Relaxed structures from a DFT study of interstitial Cl in Ta2O5 (C2/c)

They can include metastable forms and reference structures, such as a clean host or a free molecule. Learned potentials proposed many of the starting structures, and made any amorphous part.

A periodic cell (ClO120Ta48, charge +1), relaxed in r2SCAN:
169
Lattice="-12.8228 0 -0.0563 -3.7247 7.3006 -10.7666 -3.7247 -7.3006 -10.7666" pbc="T T T"
O -17.821 -0.351 -20.889
O -7.811 0.462 -20.198
O -10.591 -0.339 -19.542
O -13.102 0.277 -19.017
O -15.982 -0.286 -18.72
O -12.076 -2.056 -18.163
O -18.5 0.338 -18.197
Ta -10.244 -1.186 -17.589
Ta -16.658 1.201 -17.589
O -8.465 -0.478 -17.5
O -14.889 1.935 -17.531
Ta -6.702 -1.195 -17.4
Ta -13.106 1.239 -17.446
O -17.677 -2.079 -16.878
O -11.261 0.359 -16.858
O -17.664 2.767 -16.888
O -7.355 -2.709 -16.294
O -13.774 -0.275 -16.338
O -7.35 2.166 -16.303
O -10.237 -2.161 -16.028
O -16.65 0.26 -16.019
O -10.224 2.733 -16.028
O -12.752 -2.775 -15.493
O -6.345 -0.349 -15.456
O -12.753 2.093 -15.502
Ta -10.893 1.249 -14.955
Ta -10.898 -3.679 -14.921
O -15.57 -1.969 -14.859
Ta -17.347 -1.244 -14.917
O -9.133 0.511 -14.864
Ta -17.323 3.631 -14.94
O -9.129 -4.39 -14.814
Ta -13.815 -1.254 -14.778
O -15.546 2.922 -14.849
Ta -13.774 3.634 -14.754
Ta -7.35 -3.694 -14.734
Ta -7.357 1.209 -14.731
O -11.938 -0.337 -14.199
O -11.922 4.515 -14.165
O -5.516 -2.797 -14.143
O -5.514 2.088 -14.148
O -14.468 0.269 -13.678
O -14.434 -4.598 -13.638
O -7.999 -2.189 -13.614
O -8.02 2.712 -13.616
O -14.434 5.137 -13.638
O -17.314 -5.141 -13.369
O -10.916 -2.686 -13.375
O -17.331 -0.277 -13.352
O -10.917 2.163 -13.354
O -17.318 4.61 -13.379
O -7.005 -4.532 -12.778
O -13.423 -2.076 -12.835
O -7.01 0.35 -12.785
O -13.43 2.781 -12.811
O -6.998 5.223 -12.785
Ta -11.568 -1.093 -12.387
O -9.761 -0.475 -12.352
Ta -11.571 -6.079 -12.234
Ta -5.168 -3.643 -12.194
O -16.214 -2.929 -12.161
Ta -5.178 1.246 -12.197
O -16.234 1.958 -12.17
Ta -11.58 3.67 -12.23
Ta -5.154 6.129 -12.222
Ta -8.029 -6.074 -12.052
O -9.804 -5.356 -12.131
Ta -14.436 -3.623 -12.072
Ta -8.009 -1.209 -12.064
Ta -14.464 1.234 -12.11
Ta -8.017 3.692 -12.056
O -9.804 4.373 -12.134
Ta -14.43 6.105 -12.074
O -12.65 0.367 -11.562
O -12.615 -4.544 -11.485
O -6.186 -2.088 -11.464
O -6.182 2.799 -11.459
O -12.593 5.209 -11.484
O -15.12 -0.259 -10.963
O -15.109 4.605 -10.956
O -15.108 -5.131 -10.94
O -8.716 -2.673 -10.901
O -8.676 2.172 -10.946
O -8.695 7.031 -10.928
O -11.567 -2.357 -10.823
O -11.583 2.678 -10.67
O -11.586 -7.022 -10.647
O -5.17 -4.604 -10.625
O -5.184 0.279 -10.627
O -5.144 5.167 -10.636
O -7.682 -5.214 -10.099
O -14.074 -2.777 -10.128
O -7.695 -0.33 -10.098
O -14.095 2.094 -10.126
O -7.67 4.534 -10.099
Cl -10.873 -0.964 -9.908
Ta -5.854 -6.103 -9.512
Ta -12.308 -3.798 -9.521
Ta -5.84 -1.228 -9.513
Ta -12.337 1.242 -9.541
Ta -5.803 3.695 -9.534
O -10.477 5.361 -9.45
Ta -12.25 6.071 -9.538
Ta -15.149 -6.132 -9.393
O -10.478 -4.364 -9.421
O -4.074 -1.946 -9.429
Ta -15.125 -1.231 -9.395
O -4.055 2.934 -9.426
Ta -15.115 3.662 -9.376
Ta -8.702 6.07 -9.357
Ta -8.691 -3.684 -9.349
Ta -8.528 1.307 -9.336
O -10.401 0.752 -9.194
O -13.283 -5.277 -8.788
O -6.843 -2.787 -8.783
O -13.353 -0.302 -8.772
O -6.795 2.112 -8.764
O -13.276 4.53 -8.802
O -9.285 2.799 -8.255
O -2.951 -4.614 -8.218
O -9.288 -2.204 -8.163
O -2.997 0.263 -8.22
O -2.968 5.148 -8.214
O -12.286 -2.704 -8.034
O -12.309 2.184 -7.979
O -5.834 -5.136 -7.943
O -5.842 -0.264 -7.94
O -5.833 4.624 -7.948
O -8.337 -4.535 -7.409
O -14.77 -2.094 -7.447
O -8.314 0.368 -7.379
O -14.773 2.789 -7.439
Ta -12.935 -1.207 -6.866
Ta -6.5 -3.614 -6.849
O -11.142 -0.528 -6.801
Ta -6.487 1.225 -6.781
Ta -12.937 3.695 -6.843
O -11.15 4.373 -6.769
Ta -2.953 -3.639 -6.653
O -4.726 -2.923 -6.747
Ta -2.952 1.231 -6.654
O -4.719 1.95 -6.717
Ta -9.366 3.693 -6.657
Ta -9.344 -1.173 -6.636
O -7.501 -2.08 -6.071
O -13.934 0.341 -6.12
O -7.514 2.782 -6.084
O -10.026 2.161 -5.568
O -10.029 -2.688 -5.541
O -3.623 -0.274 -5.538
O -12.923 -2.179 -5.305
O -12.924 2.708 -5.289
O -6.481 0.27 -5.218
O -2.608 -2.783 -4.706
O -9.006 -0.342 -4.712
O -2.603 2.076 -4.7
Ta -13.582 1.202 -4.178
Ta -7.166 -1.252 -4.128
O -11.806 0.492 -4.094
O -5.394 -1.957 -4.042
Ta -3.622 -1.236 -3.972
Ta -10.034 1.209 -3.989
O -1.783 -0.344 -3.387
O -8.195 2.086 -3.402
O -4.298 0.266 -2.855
O -7.175 -0.284 -2.556
O -9.69 0.343 -2.044
O -12.478 -0.476 -1.407
O -2.461 0.349 -0.701

A periodic cell (ClO120Ta48, charge +3), relaxed in r2SCAN:
169
Lattice="-12.8228 0 -0.0563 -3.7247 7.3006 -10.7666 -3.7247 -7.3006 -10.7666" pbc="T T T"
O -17.767 -0.317 -20.902
O -7.774 0.521 -20.201
O -10.532 -0.352 -19.555
O -12.928 0.205 -18.864
O -16.012 -0.273 -18.776
O -12.036 -2.101 -18.181
O -18.468 0.371 -18.224
Ta -10.186 -1.134 -17.65
Ta -16.631 1.248 -17.629
O -14.818 1.916 -17.59
O -8.421 -0.463 -17.527
Ta -6.644 -1.193 -17.422
Ta -13.035 1.268 -17.325
O -17.65 -2.084 -16.888
O -17.641 2.797 -16.902
O -11.191 0.366 -16.806
O -7.344 -2.682 -16.304
O -13.752 -0.248 -16.29
O -7.334 2.17 -16.329
O -16.624 0.277 -16.071
O -10.176 -2.093 -16.039
O -10.203 2.712 -15.976
O -12.741 -2.757 -15.518
O -6.309 -0.332 -15.481
O -12.713 2.101 -15.456
Ta -10.861 -3.537 -15.004
Ta -17.294 3.663 -14.956
Ta -17.313 -1.221 -14.939
Ta -10.86 1.184 -14.858
O -15.527 2.943 -14.856
O -9.136 -4.352 -14.834
O -15.538 -1.939 -14.844
O -9.093 0.488 -14.792
Ta -7.322 1.219 -14.754
Ta -7.372 -3.626 -14.721
Ta -13.775 -1.23 -14.736
Ta -13.758 3.66 -14.733
O -5.497 2.109 -14.159
O -11.916 4.535 -14.16
O -5.516 -2.764 -14.144
O -11.906 -0.34 -14.15
O -14.461 -4.608 -13.718
O -8.012 2.725 -13.651
O -8.026 -2.129 -13.621
O -14.417 0.29 -13.639
O -14.424 5.163 -13.632
O -10.924 -2.701 -13.355
O -17.308 -0.242 -13.377
O -17.313 4.617 -13.377
O -17.343 -5.142 -13.337
O -10.884 2.178 -13.301
O -7.031 -4.506 -12.777
O -13.431 -2.086 -12.804
O -6.988 0.378 -12.792
O -13.404 2.815 -12.792
O -7.005 5.223 -12.78
Ta -11.626 -5.89 -12.55
O -9.84 -5.382 -12.163
Ta -14.475 -3.648 -12.159
Ta -5.19 -3.602 -12.202
O -16.236 -2.912 -12.192
Ta -11.57 -1.189 -12.229
Ta -5.132 1.294 -12.242
O -16.189 1.985 -12.18
Ta -11.552 3.693 -12.224
Ta -5.172 6.099 -12.192
Ta -8.018 -6.073 -12.052
Ta -8.009 -1.137 -12.064
O -9.806 -0.48 -12.139
Ta -14.414 1.26 -12.076
Ta -8.013 3.658 -12.071
O -9.784 4.396 -12.124
Ta -14.442 6.132 -12.064
O -12.616 -4.472 -11.561
O -6.188 -2.046 -11.467
O -12.59 0.35 -11.481
O -6.176 2.799 -11.478
O -12.536 5.316 -11.48
O -15.09 -5.115 -10.975
O -15.121 -0.229 -10.959
O -8.693 2.165 -10.954
O -8.678 -2.677 -10.945
O -15.05 4.622 -10.933
O -8.66 7.035 -10.889
O -11.577 -6.755 -10.604
O -5.195 -4.56 -10.62
O -11.54 -2.164 -10.642
O -5.136 0.337 -10.637
O -11.599 2.757 -10.632
O -5.174 5.142 -10.623
O -7.718 -5.195 -10.084
O -14.165 -2.735 -10.14
O -7.678 -0.322 -10.108
O -14.092 2.098 -10.114
O -7.673 4.496 -10.093
Cl -10.571 -6.049 -9.568
O -10.56 -4.414 -9.613
Ta -12.496 -3.491 -9.575
Ta -5.801 -1.117 -9.564
Ta -5.82 -6.072 -9.53
O -10.482 0.505 -9.46
Ta -12.25 1.228 -9.537
Ta -5.846 3.632 -9.506
O -10.491 5.5 -9.473
Ta -12.361 5.95 -9.509
Ta -15.106 -6.063 -9.387
O -4.073 -1.918 -9.43
Ta -15.17 -1.112 -9.35
Ta -8.714 1.224 -9.369
O -4.072 2.903 -9.444
Ta -15.148 3.607 -9.384
Ta -8.495 -3.531 -9.346
Ta -8.649 6.01 -9.344
O -13.238 -5.175 -8.829
O -6.837 -2.743 -8.803
O -13.285 -0.321 -8.806
O -6.866 2.095 -8.777
O -13.25 4.471 -8.774
O -9.459 -2.215 -8.264
O -9.371 2.732 -8.269
O -2.928 -4.566 -8.237
O -3.007 0.34 -8.212
O -2.922 5.144 -8.229
O -12.278 -2.674 -7.968
O -5.851 -5.117 -7.948
O -5.843 -0.248 -7.943
O -12.262 2.151 -7.939
O -5.814 4.605 -7.943
O -8.339 -4.497 -7.402
O -14.771 -2.046 -7.447
O -8.367 0.331 -7.429
O -14.777 2.799 -7.427
Ta -6.492 -3.65 -6.772
Ta -12.949 -1.137 -6.844
O -11.147 -0.485 -6.767
Ta -6.54 1.244 -6.83
Ta -12.916 3.636 -6.802
O -11.153 4.386 -6.775
Ta -2.947 -3.607 -6.651
O -4.725 -2.917 -6.739
Ta -9.388 -1.21 -6.691
O -4.767 1.97 -6.725
Ta -9.375 3.685 -6.686
Ta -3 1.285 -6.603
O -7.527 -2.086 -6.101
O -13.966 0.379 -6.118
O -7.534 2.807 -6.106
O -10.027 -2.703 -5.555
O -10.066 2.157 -5.608
O -3.639 -0.249 -5.522
O -12.929 -2.132 -5.292
O -6.544 0.286 -5.255
O -12.918 2.71 -5.228
O -2.61 -2.771 -4.712
O -9.051 -0.348 -4.748
O -2.623 2.105 -4.687
Ta -7.184 -1.23 -4.159
O -5.419 -1.934 -4.055
O -11.876 0.451 -4.117
Ta -13.654 1.209 -4.14
Ta -10.136 1.156 -4.073
Ta -3.635 -1.243 -3.967
O -8.205 2.134 -3.518
O -1.815 -0.345 -3.371
O -4.313 0.265 -2.841
O -7.214 -0.253 -2.575
O -9.691 0.39 -2.073
O -12.488 -0.482 -1.389
O -2.463 0.371 -0.698

A periodic cell (ClO120Ta48, charge +5), relaxed in r2SCAN:
169
Lattice="-12.8228 0 -0.0563 -3.7247 7.3006 -10.7666 -3.7247 -7.3006 -10.7666" pbc="T T T"
O -7.768 0.45 -20.182
Ta -18.753 0.792 -19.957
O -10.558 -0.426 -19.515
O -13.046 0.263 -19.071
O -16.057 -0.22 -18.819
O -12.074 -2.102 -18.188
O -18.563 0.37 -18.144
Ta -16.556 1.335 -17.698
O -14.812 1.987 -17.611
Ta -10.225 -1.282 -17.544
O -8.463 -0.536 -17.494
Ta -13.019 1.223 -17.506
Ta -6.738 -1.343 -17.331
O -17.667 2.813 -16.952
O -17.656 -2.072 -16.901
O -11.236 0.319 -16.891
O -13.779 -0.253 -16.427
O -7.311 2.149 -16.405
O -7.407 -2.809 -16.314
O -16.586 0.361 -16.11
O -10.211 2.702 -16.066
O -10.202 -2.193 -15.961
O -12.749 -2.765 -15.504
O -6.323 -0.358 -15.506
O -12.702 2.058 -15.547
Ta -17.234 -1.103 -15.057
Ta -10.995 -3.669 -14.894
O -15.511 -1.908 -14.88
O -9.086 0.492 -14.86
Ta -10.858 1.2 -14.947
O -15.48 2.881 -14.882
Ta -17.207 3.609 -14.922
O -9.208 -4.453 -14.8
Ta -13.747 -1.156 -14.839
Ta -7.326 1.222 -14.784
Ta -13.687 3.605 -14.825
Ta -7.489 -3.768 -14.709
O -5.446 -2.752 -14.224
O -11.889 -0.351 -14.199
O -5.48 2.099 -14.207
O -11.902 4.515 -14.208
O -14.443 5.112 -13.754
O -14.398 0.309 -13.697
O -7.979 2.721 -13.676
O -14.455 -4.621 -13.636
O -7.972 -2.196 -13.639
O -17.301 -0.263 -13.42
O -10.873 2.155 -13.369
O -17.285 4.6 -13.379
O -17.313 -5.162 -13.319
O -10.94 -2.715 -13.321
O -13.415 -2.031 -12.886
O -6.963 -4.493 -12.774
O -6.983 0.344 -12.839
O -13.382 2.796 -12.845
O -6.988 5.249 -12.784
Ta -5.18 -3.477 -12.53
Ta -11.576 -6.128 -12.252
Ta -11.52 -1.138 -12.255
Ta -11.532 3.659 -12.267
Ta -14.29 -3.522 -12.197
O -16.196 -2.994 -12.156
O -9.754 -0.484 -12.154
Ta -5.144 1.243 -12.231
O -16.194 1.953 -12.212
O -9.766 4.378 -12.16
Ta -14.425 6.011 -12.172
Ta -5.133 6.104 -12.201
O -9.807 -5.366 -12.081
Ta -7.976 -1.188 -12.074
Ta -14.413 1.275 -12.118
Ta -7.992 3.658 -12.083
Ta -8.033 -6.035 -11.954
O -12.724 -4.57 -11.494
O -6.134 -2.115 -11.483
O -12.573 0.359 -11.518
O -6.157 2.787 -11.492
O -12.569 5.209 -11.508
O -8.661 -2.71 -10.971
O -15.088 -0.243 -11.012
O -8.668 2.163 -10.966
O -15.082 4.559 -11.002
O -8.622 7.035 -10.904
O -15.377 -5.079 -10.784
O -11.598 -7.055 -10.662
O -11.649 -2.178 -10.709
O -5.155 0.277 -10.665
O -11.552 2.719 -10.673
O -5.166 5.153 -10.628
O -4.867 -4.435 -10.388
O -14.168 -2.781 -10.161
O -14.096 6.866 -10.192
O -7.538 -5.176 -10.105
O -7.661 -0.349 -10.14
O -14.073 2.094 -10.147
O -7.661 4.506 -10.115
Cl -3.454 -4.03 -9.963
Ta -12.268 -3.644 -9.582
Ta -12.214 1.236 -9.571
Ta -12.191 5.995 -9.571
Ta -5.907 -6.265 -9.451
O -10.491 -4.345 -9.491
Ta -5.846 -1.181 -9.512
O -10.459 0.49 -9.482
Ta -5.815 3.62 -9.526
O -10.449 5.288 -9.451
Ta -8.705 -3.617 -9.374
O -4.042 -1.854 -9.378
Ta -15.064 -1.089 -9.392
Ta -8.685 1.214 -9.388
O -4.04 2.934 -9.423
Ta -15.088 3.63 -9.406
Ta -8.689 5.989 -9.357
O -13.433 -5.22 -8.835
O -6.828 -2.77 -8.804
O -13.25 -0.341 -8.813
O -6.851 2.087 -8.795
O -13.246 4.514 -8.82
O -3.238 -4.525 -8.544
O -9.348 -2.141 -8.295
O -9.373 2.699 -8.27
O -2.904 5.198 -8.252
O -2.949 0.338 -8.227
O -5.836 -5.179 -7.967
O -12.285 -2.717 -8.004
O -12.248 2.157 -7.972
O -5.836 -0.243 -7.943
O -5.836 4.561 -7.933
O -8.317 -4.512 -7.462
O -14.779 -2.1 -7.476
O -8.342 0.35 -7.432
O -14.764 2.805 -7.431
Ta -6.499 -3.635 -6.869
Ta -12.908 -1.182 -6.863
Ta -12.913 3.647 -6.857
O -4.693 -2.944 -6.787
O -11.134 -0.51 -6.775
Ta -6.516 1.259 -6.832
O -11.151 4.381 -6.78
Ta -9.347 -1.189 -6.696
O -4.733 1.957 -6.714
Ta -9.388 3.64 -6.69
Ta -2.961 1.271 -6.623
Ta -2.923 -3.457 -6.398
O -7.496 -2.088 -6.118
O -13.929 0.344 -6.111
O -7.547 2.786 -6.091
O -9.993 -2.734 -5.625
O -10.049 2.159 -5.554
O -3.611 -0.26 -5.521
O -12.943 -2.186 -5.311
O -6.518 0.278 -5.267
O -12.932 2.711 -5.265
O -9.021 -0.362 -4.752
O -2.642 -2.747 -4.688
O -2.622 2.087 -4.668
Ta -7.155 -1.238 -4.184
Ta -13.576 1.199 -4.17
O -11.823 0.465 -4.085
O -5.385 -1.923 -4.049
Ta -10.045 1.155 -4.007
Ta -3.664 -1.099 -3.879
O -1.783 -0.335 -3.364
O -8.236 2.072 -3.385
O -4.312 0.363 -2.824
O -7.176 -0.275 -2.585
O -9.702 0.312 -2.055
O -12.451 -0.51 -1.405
O -2.377 0.423 -0.667

A periodic cell (ClO120Ta48, atomic moments summing to 0.9 μB), relaxed in r2SCAN:
169
Lattice="-12.8228 0 -0.0563 -3.7247 7.3006 -10.7666 -3.7247 -7.3006 -10.7666" pbc="T T T"
O -17.814 -0.359 -20.888
O -7.783 0.512 -20.114
O -10.571 -0.388 -19.558
O -13.073 0.254 -19.004
O -15.957 -0.278 -18.736
O -12.07 -2.089 -18.175
O -18.456 0.319 -18.194
Ta -10.233 -1.215 -17.577
Ta -16.633 1.228 -17.622
O -8.459 -0.501 -17.493
O -14.861 1.934 -17.528
Ta -6.681 -1.206 -17.411
Ta -13.089 1.224 -17.436
O -17.659 -2.081 -16.87
O -11.247 0.338 -16.854
O -17.633 2.778 -16.866
O -7.343 -2.71 -16.298
O -13.759 -0.278 -16.324
O -7.342 2.181 -16.28
O -10.228 -2.169 -16.011
O -16.636 0.272 -16.043
O -10.241 2.707 -16.008
O -12.743 -2.781 -15.486
O -6.332 -0.35 -15.464
O -12.744 2.082 -15.492
Ta -10.913 -3.674 -14.899
O -15.54 -1.939 -14.86
Ta -17.313 -1.227 -14.941
Ta -10.906 1.196 -14.904
Ta -17.295 3.609 -14.938
O -9.137 -4.39 -14.83
Ta -13.764 -1.236 -14.752
O -9.132 0.484 -14.825
O -15.523 2.91 -14.839
Ta -13.752 3.635 -14.761
Ta -7.37 -3.682 -14.73
Ta -7.358 1.191 -14.73
O -11.92 -0.351 -14.173
O -11.914 4.526 -14.182
O -5.522 -2.776 -14.114
O -5.51 2.082 -14.147
O -14.42 0.284 -13.654
O -14.409 -4.613 -13.632
O -8.043 -2.165 -13.63
O -8.029 2.686 -13.613
O -14.435 5.135 -13.644
O -17.264 -5.049 -13.514
O -17.315 -0.267 -13.369
O -17.308 4.571 -13.365
O -10.909 -2.706 -13.334
O -10.903 2.169 -13.34
O -7.025 -4.526 -12.817
O -13.419 -2.084 -12.806
O -7.011 0.343 -12.791
O -13.4 2.798 -12.813
O -6.999 5.179 -12.818
Ta -5.158 -3.629 -12.253
O -16.192 -2.922 -12.288
Ta -11.579 -6.072 -12.224
Ta -11.578 -1.191 -12.222
Ta -5.166 1.24 -12.204
O -16.207 1.942 -12.159
Ta -11.561 3.697 -12.246
O -9.786 4.394 -12.151
Ta -5.168 6.06 -12.203
O -9.801 -5.365 -12.132
Ta -14.434 -3.631 -12.073
Ta -8.029 -1.199 -12.062
O -9.805 -0.487 -12.137
Ta -14.422 1.258 -12.09
Ta -8.017 3.664 -12.054
Ta -14.449 6.101 -12.078
Ta -8.027 -6.08 -12.047
O -12.587 -4.522 -11.488
O -6.218 -2.095 -11.494
O -12.565 0.373 -11.499
O -6.18 2.785 -11.465
O -12.595 5.221 -11.498
O -5.176 -5.233 -11.158
O -15.039 -0.258 -10.994
O -15.101 4.599 -10.955
O -15.097 -5.134 -10.934
O -8.707 -2.696 -10.927
O -8.688 2.167 -10.93
O -8.774 7.056 -10.903
O -11.583 -7.035 -10.653
O -11.588 -2.161 -10.654
O -11.546 2.738 -10.665
O -5.227 0.275 -10.647
O -5.136 5.108 -10.624
O -7.624 -5.179 -10.107
O -14.101 -2.775 -10.124
O -7.677 -0.35 -10.096
O -14.069 2.105 -10.133
O -7.671 4.528 -10.109
Cl -4.57 -3.642 -9.816
Ta -12.207 1.249 -9.564
Ta -5.874 -6.174 -9.499
O -10.478 -4.383 -9.451
Ta -12.251 -3.673 -9.544
Ta -5.866 -1.236 -9.513
O -10.454 0.5 -9.457
Ta -5.827 3.631 -9.512
O -10.482 5.328 -9.452
Ta -12.248 6.063 -9.543
Ta -15.086 -6.126 -9.373
Ta -8.71 -3.652 -9.354
Ta -14.961 -1.13 -9.373
Ta -8.682 1.207 -9.357
O -4.054 2.917 -9.416
Ta -15.105 3.631 -9.384
Ta -8.721 6.045 -9.368
O -3.978 -1.485 -9.254
O -13.237 -5.234 -8.808
O -13.182 -0.322 -8.794
O -6.853 2.092 -8.778
O -13.267 4.531 -8.811
O -6.948 -2.738 -8.713
O -15.615 0.421 -8.285
O -9.418 -2.162 -8.245
O -9.36 2.711 -8.246
O -2.956 5.143 -8.221
O -2.836 -4.651 -8.118
O -12.253 -2.707 -7.969
O -12.228 2.2 -7.992
O -5.937 -5.215 -7.912
O -5.911 -0.262 -7.949
O -5.837 4.591 -7.938
O -8.379 -4.517 -7.403
O -14.74 -2.062 -7.428
O -8.364 0.358 -7.406
O -14.748 2.835 -7.423
Ta -12.907 3.691 -6.864
Ta -6.53 -3.658 -6.828
O -4.733 -2.975 -6.806
Ta -12.892 -1.209 -6.833
Ta -6.506 1.248 -6.827
O -11.127 4.397 -6.766
Ta -9.357 -1.195 -6.677
O -11.129 -0.482 -6.743
O -4.73 1.944 -6.749
Ta -9.366 3.67 -6.671
Ta -2.931 -3.608 -6.612
Ta -2.937 1.277 -6.632
O -7.527 -2.093 -6.084
O -13.917 0.344 -6.125
O -7.525 2.786 -6.087
O -10.035 -2.702 -5.559
O -3.606 -0.269 -5.554
O -10.03 2.165 -5.555
O -12.897 -2.168 -5.265
O -6.502 0.274 -5.261
O -12.89 2.682 -5.335
O -2.59 -2.773 -4.7
O -9.009 -0.348 -4.726
O -2.597 2.097 -4.705
Ta -7.165 -1.23 -4.153
Ta -13.563 1.179 -4.214
O -5.387 -1.94 -4.076
O -11.795 0.468 -4.083
Ta -3.615 -1.218 -3.972
Ta -10.028 1.19 -3.99
O -1.779 -0.338 -3.368
O -8.189 2.078 -3.404
O -4.311 0.268 -2.857
O -7.178 -0.273 -2.577
O -9.692 0.339 -2.037
O -12.503 -0.488 -1.389
O -2.608 0.146 -0.679

A periodic cell (ClO120Ta48, charge +2, atomic moments summing to 0.9 μB), relaxed in r2SCAN:
169
Lattice="-12.8228 0 -0.0563 -3.7247 7.3006 -10.7666 -3.7247 -7.3006 -10.7666" pbc="T T T"
O -17.774 -0.341 -20.899
O -7.78 0.497 -20.2
O -10.553 -0.355 -19.553
O -12.993 0.223 -18.923
O -16.015 -0.286 -18.796
O -12.053 -2.098 -18.179
O -18.478 0.344 -18.219
Ta -10.204 -1.159 -17.643
Ta -16.647 1.224 -17.629
O -14.848 1.901 -17.571
O -8.433 -0.481 -17.525
Ta -6.661 -1.211 -17.418
Ta -13.057 1.265 -17.377
O -17.657 -2.102 -16.888
O -17.644 2.777 -16.893
O -11.214 0.355 -16.838
O -7.347 -2.7 -16.3
O -13.747 -0.26 -16.306
O -7.334 2.159 -16.315
O -16.632 0.254 -16.07
O -10.195 -2.109 -16.035
O -10.207 2.703 -15.992
O -12.744 -2.773 -15.51
O -6.318 -0.35 -15.477
O -12.725 2.089 -15.478
Ta -10.869 -3.567 -14.986
Ta -17.312 -1.239 -14.939
Ta -10.874 1.18 -14.89
O -15.526 2.925 -14.86
Ta -17.298 3.637 -14.947
O -9.133 -4.361 -14.841
O -15.538 -1.952 -14.848
Ta -13.771 -1.236 -14.75
O -9.105 0.478 -14.812
Ta -7.362 -3.651 -14.721
Ta -7.332 1.199 -14.746
Ta -13.756 3.645 -14.75
O -11.913 -0.35 -14.167
O -5.499 2.09 -14.155
O -11.917 4.516 -14.17
O -5.509 -2.782 -14.142
O -14.429 -4.619 -13.668
O -8.017 -2.148 -13.619
O -14.425 0.267 -13.638
O -8.016 2.702 -13.634
O -14.429 5.138 -13.636
O -10.916 -2.708 -13.353
O -17.309 -0.262 -13.377
O -17.311 4.593 -13.369
O -17.333 -5.148 -13.34
O -10.89 2.152 -13.32
O -7.015 -4.52 -12.777
O -13.417 -2.101 -12.806
O -6.99 0.36 -12.789
O -13.407 2.785 -12.807
O -7.003 5.204 -12.778
Ta -11.599 -5.948 -12.513
O -9.809 -5.377 -12.244
Ta -5.174 -3.615 -12.196
O -16.21 -2.933 -12.176
Ta -11.573 -1.191 -12.235
Ta -5.143 1.261 -12.224
O -16.195 1.96 -12.175
Ta -11.559 3.658 -12.235
Ta -5.165 6.083 -12.193
Ta -8.003 -6.084 -12.055
Ta -14.445 -3.648 -12.104
Ta -8.011 -1.163 -12.058
O -9.798 -0.491 -12.141
Ta -14.422 1.24 -12.075
Ta -8.021 3.65 -12.061
O -9.793 4.376 -12.133
Ta -14.438 6.107 -12.068
O -12.569 -4.539 -11.503
O -6.176 -2.066 -11.464
O -12.588 0.348 -11.488
O -6.179 2.781 -11.471
O -12.58 5.231 -11.483
O -15.086 -5.137 -10.965
O -8.67 -2.695 -10.954
O -15.107 -0.258 -10.956
O -8.692 2.157 -10.937
O -15.084 4.602 -10.936
O -8.68 7.037 -10.898
O -11.514 -7.133 -10.78
O -11.581 -2.151 -10.655
O -5.182 -4.582 -10.622
O -5.144 0.301 -10.635
O -11.589 2.723 -10.643
O -5.168 5.129 -10.621
O -7.699 -5.2 -10.093
O -14.105 -2.765 -10.127
O -7.671 -0.336 -10.101
O -14.093 2.081 -10.12
O -7.676 4.502 -10.097
Cl -10.754 -6.005 -9.781
Ta -5.825 -6.09 -9.522
Ta -12.367 -3.558 -9.527
Ta -5.804 -1.169 -9.535
O -10.476 0.494 -9.452
Ta -12.247 1.205 -9.537
Ta -5.849 3.621 -9.511
Ta -12.33 5.917 -9.514
Ta -15.105 -6.095 -9.386
Ta -8.539 -3.563 -9.351
O -4.057 -1.933 -9.427
Ta -15.128 -1.182 -9.367
Ta -8.703 1.203 -9.36
O -4.08 2.887 -9.433
Ta -15.149 3.592 -9.388
O -10.481 5.398 -9.441
O -10.446 -4.148 -9.272
Ta -8.673 6.018 -9.349
O -13.285 -5.173 -8.797
O -6.812 -2.757 -8.775
O -13.277 -0.333 -8.798
O -6.864 2.088 -8.775
O -13.273 4.447 -8.781
O -9.33 -2.105 -8.261
O -9.371 2.717 -8.258
O -2.953 -4.595 -8.229
O -2.981 0.294 -8.213
O -2.937 5.121 -8.222
O -5.838 -5.134 -7.944
O -12.291 -2.665 -7.946
O -5.834 -0.249 -7.943
O -12.257 2.141 -7.947
O -5.828 4.596 -7.945
O -8.324 -4.501 -7.391
O -14.767 -2.068 -7.435
O -8.355 0.362 -7.404
O -14.775 2.774 -7.427
Ta -6.488 -3.648 -6.792
Ta -12.943 -1.149 -6.826
O -11.15 -0.482 -6.757
Ta -6.527 1.242 -6.824
Ta -12.925 3.625 -6.811
O -11.16 4.371 -6.771
Ta -2.944 -3.629 -6.655
O -4.717 -2.925 -6.732
Ta -9.376 -1.184 -6.667
O -4.752 1.961 -6.728
Ta -9.379 3.674 -6.683
Ta -2.989 1.249 -6.626
O -7.517 -2.088 -6.093
O -13.963 0.369 -6.108
O -7.533 2.8 -6.099
O -10.026 -2.708 -5.566
O -10.062 2.157 -5.587
O -3.634 -0.27 -5.522
O -12.928 -2.146 -5.278
O -6.522 0.27 -5.258
O -12.919 2.695 -5.235
O -2.604 -2.789 -4.704
O -9.036 -0.346 -4.732
O -2.623 2.087 -4.684
Ta -7.168 -1.258 -4.173
O -5.403 -1.963 -4.057
O -11.868 0.453 -4.104
Ta -13.647 1.198 -4.141
Ta -3.625 -1.261 -3.966
Ta -10.123 1.16 -4.046
O -8.199 2.101 -3.487
O -1.802 -0.362 -3.37
O -4.293 0.249 -2.843
O -7.186 -0.277 -2.604
O -9.689 0.354 -2.079
O -12.485 -0.498 -1.392
O -2.457 0.35 -0.698
